Relaxed structures from a DFT study of S on N's site at the threading edge (a-type) dislocation in GaN (P63mc)

They can include metastable forms and reference structures, such as a clean host or a free molecule. Learned potentials proposed many of the starting structures, and made any amorphous part.

The defect in the dipole's cell (Ga340N339S, charge +1), relaxed in r2SCAN:
680
Lattice="27.1054 0 -0.0001 1.511 27.6512 -0.0001 0 0 10.3674" pbc="T T T"
Ga 16.182 1.618 -0.001
Ga 19.518 1.551 -0.001
Ga 12.805 1.789 0
Ga 9.417 1.962 -0.001
Ga 7.862 4.763 -0.001
Ga 17.973 9.801 0.002
Ga 21.074 9.76 0
Ga 24.169 9.832 -0.001
Ga 14.909 9.942 0.001
Ga 11.895 10.134 0
Ga 19.52 12.531 0.005
Ga 22.587 12.538 0.001
Ga 16.492 12.685 0.005
Ga 13.499 12.896 0.002
Ga 10.526 13.125 -0.001
Ga 21.058 15.226 0
Ga 18.039 15.399 0.012
Ga 24.069 15.392 0.004
Ga 15.069 15.663 0.009
Ga 12.074 15.864 0.005
Ga 9.046 16.015 0.002
Ga 22.532 18.019 0.006
Ga 16.695 18.427 0.021
Ga 13.673 18.609 0.011
Ga 4.394 18.799 0
Ga 7.508 18.819 0.001
Ga 10.611 18.751 0.005
Ga 15.418 21.325 0.016
Ga 26.668 21.38 0.019
Ga 2.719 21.505 0.001
Ga 12.279 21.466 0.006
Ga 5.909 21.568 0.001
Ga 9.101 21.553 0.003
Ga 21.021 23.678 0.024
Ga 24.576 23.925 0.004
Ga 17.45 23.985 0.015
Ga 14.097 24.112 0.008
Ga 27.98 24.132 0.002
Ga 10.786 24.248 0.002
Ga 4.211 24.261 0
Ga 7.503 24.3 0.001
Ga 19.335 26.496 0.003
Ga 22.719 26.486 0.001
Ga 15.908 26.7 0.006
Ga 26.146 26.672 0.002
Ga 2.452 26.859 0.001
Ga 12.532 26.862 0.003
Ga 5.835 27.009 -0.001
Ga 9.166 27.009 0
Ga 19.629 17.975 0.075
Ga 18.422 21.282 0.085
N 2.092 7.356 1.949
N 5.212 7.799 1.947
N 6.78 7.812 1.949
N 17.976 9.813 1.946
N 21.076 9.771 1.944
N 24.171 9.847 1.941
N 14.906 9.957 1.948
N 27.212 10.044 1.939
N 11.879 10.15 1.945
N 3.035 10.375 1.919
N 8.943 10.424 1.922
N 5.988 10.653 1.897
N 19.526 12.555 1.939
N 22.575 12.567 1.934
N 16.504 12.706 1.945
N 25.586 12.76 1.936
N 13.511 12.92 1.947
N 1.437 13.064 1.932
N 10.534 13.14 1.938
N 4.439 13.295 1.926
N 7.528 13.318 1.927
N 21.039 15.276 1.917
N 18.045 15.429 1.942
N 24.029 15.45 1.933
N 26.977 15.779 1.934
N 12.087 15.884 1.946
N 2.89 15.991 1.936
N 9.059 16.035 1.94
N 5.972 16.071 1.938
N 22.484 18.104 1.913
N 25.371 18.494 1.92
N 1.296 18.699 1.941
N 4.39 18.806 1.944
N 7.511 18.827 1.946
N 10.618 18.764 1.948
N 23.49 21.161 1.929
N 19.517 1.526 1.965
N 16.186 1.589 1.966
N 22.852 1.568 1.964
N 26.247 1.725 1.963
N 12.808 1.758 1.965
N 2.559 1.916 1.965
N 9.414 1.938 1.967
N 5.992 2.098 1.973
N 17.879 4.276 1.959
N 21.161 4.258 1.958
N 24.468 4.329 1.958
N 14.583 4.375 1.96
N 0.727 4.492 1.961
N 11.237 4.544 1.963
N 4.167 4.711 1.969
N 7.814 4.735 1.971
N 19.522 7.005 1.952
N 22.731 7.023 1.951
N 16.321 7.074 1.954
N 25.953 7.136 1.951
N 13.12 7.217 1.955
N 9.891 7.42 1.952
N 15.083 15.689 1.952
N 19.565 18.097 1.958
N 16.683 18.446 1.957
N 13.674 18.628 1.953
N 18.511 21.18 2.008
N 15.445 21.315 1.968
N 26.62 21.356 1.968
N 2.702 21.495 1.954
N 9.105 21.549 1.955
N 12.289 21.462 1.958
N 5.906 21.561 1.953
N 21.015 23.627 1.989
N 17.476 23.909 1.978
N 24.568 23.897 1.968
N 14.11 24.081 1.967
N 27.971 24.094 1.962
N 4.206 24.236 1.96
N 10.794 24.226 1.963
N 7.504 24.282 1.961
N 19.34 26.458 1.974
N 22.709 26.451 1.973
N 26.141 26.635 1.966
N 15.921 26.653 1.969
N 2.447 26.823 1.963
N 12.54 26.831 1.966
N 5.831 26.979 1.966
N 9.173 26.982 1.966
Ga 22.149 19.94 2.451
Ga 19.889 19.956 2.48
Ga 17.844 0.677 2.592
Ga 21.189 0.668 2.591
Ga 14.459 0.844 2.595
Ga 24.584 0.824 2.592
Ga 0.889 1.008 2.593
Ga 11.073 1.02 2.595
Ga 4.307 1.182 2.591
Ga 7.674 1.186 2.591
Ga 16.213 3.441 2.591
Ga 19.517 3.377 2.591
Ga 22.827 3.417 2.59
Ga 12.874 3.6 2.592
Ga 26.183 3.564 2.591
Ga 2.482 3.756 2.595
Ga 9.493 3.781 2.596
Ga 5.992 3.976 2.596
Ga 17.905 6.12 2.592
Ga 21.132 6.101 2.591
Ga 14.683 6.219 2.591
Ga 24.372 6.169 2.589
Ga 0.529 6.328 2.588
Ga 11.446 6.385 2.59
Ga 3.82 6.534 2.589
Ga 8.173 6.56 2.592
Ga 19.518 8.841 2.594
Ga 16.399 8.914 2.595
Ga 22.65 8.858 2.592
Ga 25.76 8.97 2.592
Ga 13.322 9.059 2.595
Ga 1.704 9.18 2.593
Ga 10.29 9.251 2.595
Ga 4.612 9.555 2.586
Ga 7.378 9.574 2.586
Ga 17.977 11.641 2.596
Ga 21.058 11.595 2.593
Ga 24.138 11.674 2.59
Ga 14.942 11.797 2.596
Ga 27.161 11.883 2.588
Ga 11.944 11.999 2.593
Ga 3.011 12.195 2.587
Ga 8.973 12.243 2.59
Ga 5.989 12.408 2.588
Ga 19.51 14.364 2.593
Ga 22.582 14.378 2.588
Ga 16.491 14.532 2.599
Ga 25.598 14.589 2.587
Ga 13.518 14.765 2.596
Ga 1.445 14.895 2.586
Ga 10.526 14.969 2.593
Ga 4.45 15.097 2.59
Ga 7.507 15.12 2.592
Ga 21.044 17.063 2.577
Ga 18.031 17.239 2.609
Ga 24.038 17.274 2.569
Ga 15.111 17.532 2.601
Ga 26.949 17.617 2.581
Ga 12.102 17.719 2.596
Ga 2.871 17.812 2.59
Ga 5.956 17.891 2.591
Ga 9.047 17.857 2.594
Ga 16.916 20.265 2.632
Ga 25.12 20.309 2.579
Ga 1.151 20.521 2.595
Ga 13.816 20.461 2.601
Ga 4.323 20.632 2.591
Ga 10.671 20.594 2.594
Ga 7.502 20.655 2.592
Ga 22.92 22.927 2.578
Ga 19.128 22.952 2.607
Ga 15.728 23.141 2.595
Ga 26.338 23.169 2.59
Ga 2.576 23.322 2.589
Ga 12.409 23.294 2.593
Ga 5.867 23.394 2.59
Ga 9.134 23.383 2.591
Ga 21.026 25.545 2.591
Ga 17.577 25.744 2.601
Ga 24.475 25.73 2.593
Ga 14.185 25.917 2.596
Ga 27.893 25.923 2.593
Ga 4.171 26.074 2.591
Ga 7.502 26.124 2.591
Ga 10.824 26.068 2.593
N 17.909 6.124 4.545
N 21.125 6.108 4.544
N 14.708 6.219 4.544
N 24.347 6.175 4.541
N 0.448 6.32 4.537
N 11.532 6.371 4.54
N 3.563 6.492 4.518
N 8.438 6.517 4.52
N 19.514 8.838 4.538
N 16.401 8.905 4.538
N 22.643 8.855 4.535
N 13.341 9.045 4.537
N 25.743 8.96 4.532
N 1.666 9.162 4.527
N 10.334 9.229 4.532
N 4.541 9.54 4.497
N 7.454 9.559 4.499
N 17.966 11.628 4.535
N 21.056 11.586 4.531
N 24.144 11.662 4.528
N 14.938 11.784 4.538
N 27.165 11.872 4.528
N 11.944 11.982 4.536
N 3.007 12.191 4.518
N 8.98 12.238 4.522
N 5.991 12.373 4.508
N 19.497 14.342 4.526
N 22.59 14.357 4.519
N 16.492 14.528 4.538
N 25.601 14.584 4.525
N 13.517 14.75 4.541
N 1.45 14.886 4.525
N 10.523 14.96 4.534
N 4.457 15.082 4.524
N 7.502 15.105 4.526
N 21.032 16.991 4.488
N 18.071 17.245 4.538
N 24.007 17.275 4.501
N 15.142 17.523 4.549
N 26.927 17.61 4.529
N 12.115 17.711 4.543
N 2.863 17.805 4.533
N 9.048 17.849 4.538
N 5.952 17.885 4.535
N 20.242 19.863 4.548
N 21.815 19.863 4.527
N 24.951 20.302 4.537
N 28.197 20.521 4.548
N 4.303 20.636 4.545
N 10.692 20.593 4.549
N 7.502 20.657 4.545
N 17.84 0.696 4.56
N 21.191 0.692 4.559
N 14.462 0.861 4.558
N 24.582 0.85 4.556
N 0.886 1.035 4.556
N 11.077 1.04 4.558
N 4.311 1.213 4.561
N 7.671 1.215 4.561
N 19.515 3.392 4.552
N 22.824 3.436 4.551
N 16.213 3.455 4.552
N 12.884 3.611 4.553
N 26.174 3.583 4.551
N 2.469 3.77 4.558
N 9.508 3.79 4.56
N 5.994 4.035 4.572
N 17.106 20.254 4.579
N 13.884 20.456 4.558
N 19.19 22.955 4.575
N 22.857 22.959 4.551
N 15.762 23.141 4.562
N 26.305 23.179 4.556
N 2.562 23.337 4.552
N 12.425 23.302 4.557
N 5.863 23.407 4.551
N 9.138 23.393 4.552
N 21.024 25.573 4.571
N 17.589 25.751 4.567
N 24.465 25.752 4.561
N 14.193 25.931 4.56
N 27.885 25.946 4.557
N 4.171 26.099 4.556
N 7.502 26.143 4.555
N 10.824 26.088 4.558
Ga 4.885 7.716 5.082
Ga 7.111 7.735 5.085
Ga 19.651 18.087 5.134
Ga 22.424 18.092 5.115
Ga 18.83 21.131 5.148
Ga 23.222 21.137 5.141
Ga 16.183 1.617 5.184
Ga 19.517 1.551 5.183
Ga 22.857 1.599 5.182
Ga 12.809 1.781 5.184
Ga 26.246 1.754 5.182
Ga 2.555 1.941 5.182
Ga 9.418 1.959 5.183
Ga 5.992 2.132 5.18
Ga 17.879 4.291 5.181
Ga 21.159 4.275 5.18
Ga 24.463 4.348 5.178
Ga 14.588 4.389 5.179
Ga 0.709 4.507 5.176
Ga 11.257 4.554 5.177
Ga 4.121 4.739 5.182
Ga 7.862 4.762 5.183
Ga 19.52 7.007 5.181
Ga 22.718 7.027 5.179
Ga 16.332 7.074 5.181
Ga 25.91 7.137 5.176
Ga 13.165 7.213 5.178
Ga 1.947 7.348 5.176
Ga 10.041 7.407 5.178
Ga 17.972 9.8 5.185
Ga 21.074 9.761 5.183
Ga 24.168 9.837 5.182
Ga 14.909 9.944 5.185
Ga 27.198 10.035 5.18
Ga 11.895 10.134 5.184
Ga 3.014 10.374 5.175
Ga 8.968 10.42 5.177
Ga 5.99 10.577 5.164
Ga 19.519 12.53 5.186
Ga 22.585 12.547 5.182
Ga 16.495 12.689 5.187
Ga 25.596 12.749 5.178
Ga 13.5 12.898 5.186
Ga 1.448 13.054 5.178
Ga 10.526 13.126 5.183
Ga 4.454 13.266 5.178
Ga 7.515 13.288 5.18
Ga 21.043 15.232 5.183
Ga 18.052 15.411 5.188
Ga 24.03 15.447 5.169
Ga 15.074 15.665 5.19
Ga 26.988 15.764 5.178
Ga 12.077 15.866 5.188
Ga 2.9 15.973 5.181
Ga 9.046 16.017 5.186
Ga 5.971 16.057 5.182
Ga 16.718 18.418 5.204
Ga 25.337 18.476 5.182
Ga 13.688 18.611 5.193
Ga 1.28 18.684 5.183
Ga 4.382 18.798 5.184
Ga 7.506 18.819 5.186
Ga 10.617 18.752 5.189
Ga 15.54 21.307 5.185
Ga 26.521 21.342 5.166
Ga 2.67 21.497 5.182
Ga 12.317 21.46 5.187
Ga 5.896 21.565 5.183
Ga 9.109 21.551 5.185
Ga 21.03 23.702 5.196
Ga 17.5 23.914 5.194
Ga 24.552 23.915 5.189
Ga 14.12 24.095 5.188
Ga 27.96 24.11 5.185
Ga 10.794 24.241 5.186
Ga 4.202 24.253 5.183
Ga 7.502 24.296 5.184
Ga 19.338 26.496 5.187
Ga 22.718 26.492 5.185
Ga 15.923 26.677 5.188
Ga 26.142 26.667 5.186
Ga 2.446 26.851 5.184
Ga 12.539 26.854 5.186
Ga 5.834 27.004 5.183
Ga 9.168 27.005 5.183
N 22.47 18.035 7.027
N 19.517 1.524 7.148
N 22.852 1.567 7.148
N 26.247 1.723 7.147
N 12.809 1.756 7.148
N 2.559 1.915 7.149
N 17.879 4.275 7.143
N 21.16 4.257 7.142
N 24.468 4.328 7.142
N 14.583 4.374 7.144
N 0.727 4.491 7.144
N 11.238 4.544 7.146
N 19.522 7.003 7.136
N 22.731 7.021 7.135
N 16.321 7.074 7.137
N 25.953 7.134 7.134
N 13.12 7.218 7.138
N 2.092 7.356 7.132
N 9.891 7.42 7.135
N 5.211 7.799 7.131
N 6.78 7.812 7.132
N 17.976 9.812 7.13
N 21.077 9.768 7.127
N 24.171 9.844 7.124
N 14.907 9.959 7.132
N 27.212 10.043 7.121
N 11.879 10.151 7.129
N 3.034 10.376 7.103
N 8.943 10.424 7.106
N 5.988 10.654 7.08
N 19.525 12.548 7.122
N 22.577 12.559 7.116
N 16.507 12.709 7.129
N 25.586 12.757 7.116
N 13.513 12.922 7.131
N 1.436 13.066 7.116
N 10.536 13.141 7.122
N 4.439 13.296 7.109
N 7.528 13.318 7.111
N 21.04 15.256 7.106
N 18.059 15.433 7.124
N 24.028 15.441 7.1
N 15.09 15.694 7.135
N 26.973 15.781 7.119
N 12.091 15.886 7.13
N 2.888 15.992 7.119
N 9.06 16.036 7.124
N 5.972 16.072 7.121
N 19.619 18.083 7.078
N 16.711 18.447 7.147
N 25.352 18.497 7.126
N 13.688 18.629 7.136
N 1.289 18.7 7.123
N 4.388 18.806 7.127
N 7.512 18.826 7.129
N 10.623 18.764 7.132
N 18.652 21.156 7.098
N 23.42 21.171 7.067
N 15.471 21.323 7.133
N 26.612 21.362 7.111
N 2.7 21.496 7.13
N 9.109 21.548 7.136
N 12.299 21.462 7.137
N 5.906 21.561 7.134
N 14.114 24.079 7.149
N 27.97 24.092 7.144
N 4.206 24.235 7.143
N 10.796 24.225 7.145
N 7.505 24.281 7.144
N 26.139 26.631 7.15
N 2.446 26.822 7.146
N 12.541 26.829 7.148
N 5.831 26.979 7.149
N 9.173 26.981 7.15
N 16.187 1.587 7.15
N 9.415 1.937 7.15
N 5.992 2.097 7.156
N 4.167 4.71 7.153
N 7.814 4.735 7.155
N 21.016 23.621 7.183
N 17.489 23.886 7.158
N 24.558 23.884 7.155
N 22.708 26.449 7.157
N 19.342 26.455 7.159
N 15.924 26.647 7.15
Ga 19.724 19.804 7.725
Ga 17.845 0.675 7.777
Ga 21.189 0.667 7.776
Ga 14.46 0.841 7.777
Ga 24.583 0.822 7.776
Ga 0.889 1.008 7.776
Ga 11.073 1.02 7.777
Ga 4.307 1.182 7.774
Ga 7.674 1.186 7.774
Ga 16.213 3.44 7.775
Ga 19.517 3.376 7.775
Ga 22.827 3.416 7.774
Ga 12.874 3.598 7.775
Ga 26.183 3.563 7.774
Ga 2.482 3.755 7.778
Ga 9.493 3.781 7.779
Ga 5.992 3.976 7.779
Ga 17.905 6.119 7.775
Ga 21.132 6.099 7.774
Ga 14.682 6.219 7.775
Ga 24.372 6.168 7.773
Ga 0.529 6.327 7.771
Ga 11.446 6.385 7.774
Ga 3.82 6.534 7.772
Ga 8.173 6.561 7.775
Ga 19.517 8.839 7.777
Ga 16.399 8.913 7.779
Ga 22.65 8.856 7.776
Ga 25.761 8.968 7.776
Ga 13.322 9.06 7.779
Ga 1.705 9.18 7.776
Ga 10.29 9.252 7.779
Ga 4.612 9.555 7.769
Ga 7.378 9.574 7.77
Ga 17.976 11.637 7.78
Ga 21.059 11.59 7.776
Ga 24.14 11.669 7.774
Ga 14.944 11.799 7.779
Ga 27.161 11.882 7.771
Ga 11.946 12 7.776
Ga 3.011 12.196 7.771
Ga 8.973 12.243 7.774
Ga 5.989 12.408 7.772
Ga 19.51 14.35 7.782
Ga 22.59 14.362 7.771
Ga 16.496 14.535 7.78
Ga 25.601 14.581 7.769
Ga 13.522 14.767 7.779
Ga 1.445 14.895 7.772
Ga 10.529 14.971 7.776
Ga 4.45 15.098 7.774
Ga 7.508 15.121 7.775
Ga 21.053 17.02 7.774
Ga 18.048 17.229 7.785
Ga 24.05 17.232 7.777
Ga 15.121 17.534 7.789
Ga 26.953 17.616 7.774
Ga 12.108 17.721 7.78
Ga 2.87 17.813 7.775
Ga 5.956 17.891 7.775
Ga 9.05 17.858 7.777
Ga 22.514 19.726 7.792
Ga 16.918 20.28 7.779
Ga 25.171 20.327 7.794
Ga 1.154 20.526 7.769
Ga 13.824 20.463 7.774
Ga 4.323 20.633 7.771
Ga 10.675 20.594 7.774
Ga 7.504 20.655 7.773
Ga 22.908 22.928 7.795
Ga 19.132 22.955 7.807
Ga 15.727 23.148 7.781
Ga 26.342 23.171 7.774
Ga 2.577 23.323 7.772
Ga 12.41 23.294 7.776
Ga 5.868 23.394 7.773
Ga 9.135 23.382 7.774
Ga 21.026 25.543 7.78
Ga 17.579 25.737 7.774
Ga 24.473 25.725 7.775
Ga 14.185 25.917 7.777
Ga 27.894 25.923 7.775
Ga 4.172 26.074 7.774
Ga 7.502 26.124 7.774
Ga 10.824 26.068 7.775
N 22.689 19.665 9.559
N 17.842 0.696 9.744
N 21.19 0.687 9.743
N 14.456 0.876 9.739
N 24.582 0.854 9.739
N 0.889 1.041 9.739
N 11.074 1.046 9.741
N 4.313 1.216 9.744
N 7.67 1.218 9.745
N 19.516 3.391 9.736
N 22.824 3.435 9.735
N 16.214 3.457 9.736
N 12.882 3.617 9.736
N 26.174 3.584 9.734
N 2.47 3.772 9.742
N 9.508 3.792 9.743
N 17.909 6.124 9.728
N 21.125 6.107 9.727
N 14.708 6.22 9.727
N 24.346 6.174 9.725
N 0.448 6.319 9.721
N 11.532 6.373 9.723
N 3.564 6.492 9.701
N 8.438 6.518 9.703
N 19.514 8.837 9.721
N 16.402 8.905 9.722
N 22.642 8.853 9.719
N 13.341 9.045 9.72
N 25.745 8.957 9.715
N 1.67 9.157 9.71
N 10.334 9.229 9.715
N 4.542 9.539 9.68
N 7.455 9.559 9.682
N 17.967 11.63 9.719
N 21.055 11.585 9.715
N 24.147 11.655 9.712
N 14.937 11.782 9.721
N 27.176 11.857 9.71
N 11.943 11.98 9.72
N 3.011 12.188 9.702
N 8.981 12.237 9.706
N 5.993 12.371 9.691
N 19.5 14.348 9.712
N 22.601 14.345 9.702
N 16.485 14.523 9.718
N 25.633 14.545 9.704
N 13.514 14.748 9.723
N 1.461 14.88 9.709
N 10.522 14.958 9.717
N 4.462 15.08 9.707
N 7.504 15.103 9.71
N 21.062 17.012 9.687
N 18.059 17.242 9.712
N 24.095 17.175 9.695
N 15.129 17.519 9.732
N 26.969 17.6 9.711
N 12.106 17.707 9.725
N 2.882 17.802 9.716
N 9.047 17.847 9.72
N 5.959 17.883 9.717
N 16.916 20.281 9.729
N 25.227 20.347 9.73
N 1.181 20.528 9.722
N 13.815 20.456 9.731
N 4.333 20.636 9.725
N 10.672 20.592 9.729
N 7.505 20.656 9.727
N 26.343 23.2 9.741
N 2.578 23.345 9.736
N 12.411 23.307 9.74
N 5.868 23.41 9.734
N 9.135 23.395 9.736
N 17.568 25.795 9.74
N 24.472 25.758 9.742
N 14.184 25.944 9.742
N 27.895 25.961 9.738
N 4.175 26.105 9.739
N 7.502 26.146 9.738
N 10.821 26.093 9.741
N 5.994 4.036 9.755
N 22.899 22.93 9.757
N 19.084 23.012 9.77
N 15.727 23.157 9.752
N 21.023 25.556 9.756
S 20.183 20.125 9.866
Ga 4.886 7.716 10.266
Ga 7.111 7.735 10.268
Ga 5.991 10.576 10.347
Ga 25.376 18.482 10.34
Ga 22.856 1.598 10.366
Ga 26.247 1.756 10.366
Ga 2.556 1.944 10.366
Ga 5.992 2.134 10.363
Ga 17.879 4.291 10.365
Ga 21.159 4.275 10.364
Ga 24.462 4.347 10.362
Ga 14.588 4.39 10.363
Ga 0.709 4.507 10.359
Ga 11.256 4.557 10.36
Ga 4.122 4.739 10.366
Ga 19.52 7.007 10.365
Ga 22.718 7.025 10.363
Ga 16.332 7.074 10.364
Ga 25.911 7.135 10.36
Ga 13.165 7.213 10.362
Ga 1.948 7.345 10.36
Ga 10.041 7.408 10.362
Ga 27.203 10.026 10.365
Ga 3.015 10.371 10.358
Ga 8.968 10.419 10.361
Ga 25.609 12.727 10.365
Ga 1.451 13.05 10.36
Ga 4.456 13.264 10.362
Ga 7.516 13.287 10.364
Ga 26.998 15.758 10.359
Ga 2.907 15.971 10.365
Ga 5.974 16.056 10.366
Ga 1.306 18.688 10.366
Ga 23.488 21.131 10.35
